Relaxed structures from a DFT study of gaseous Sn(OH)4; name: tetrahydroxotin

They can include metastable forms and fragments. An ion may have rearranged or come apart. Learned potentials proposed many of the starting structures.

The neutral form of Sn(OH)4 (4 H, 4 O and 1 Sn atoms, singlet), relaxed in ωB97X-D3(BJ):
9
pbc="F F F"
Sn 0.001 0 0.001
O -1.396 0.249 1.325
H -1.678 -0.577 1.728
O -0.585 -0.076 -1.848
H -0.498 0.766 -2.303
O 1.166 1.546 0.14
H 1.085 1.999 0.984
O 0.821 -1.716 0.383
H 1.083 -2.19 -0.412

The cation of Sn(OH)4 (4 H, 4 O and 1 Sn atoms, charge +1, doublet), relaxed in ωB97X-D3(BJ):
9
pbc="F F F"
Sn -0.276 0.029 -0.074
O -1.458 0.197 1.395
H -2.408 0.199 1.224
O -0.592 0.027 -1.941
H -1.482 0.229 -2.258
O 1.457 0.966 0.299
H 1.718 1.042 1.234
O 1.187 -1.255 0.404
H 1.853 -1.434 -0.284

The anion of Sn(OH)4 (4 H, 4 O and 1 Sn atoms, charge -1, doublet), relaxed in ωB97X-D3(BJ):
9
pbc="F F F"
Sn 0.637 -0.111 -0.02
O -0.497 -0.208 1.651
H -0.54 0.695 1.982
O -0.506 0.381 -1.613
H -0.858 -0.453 -1.939
O 0.993 1.919 0.315
H 0.654 2.344 -0.481
O 0.271 -2.138 -0.355
H -0.155 -2.429 0.459
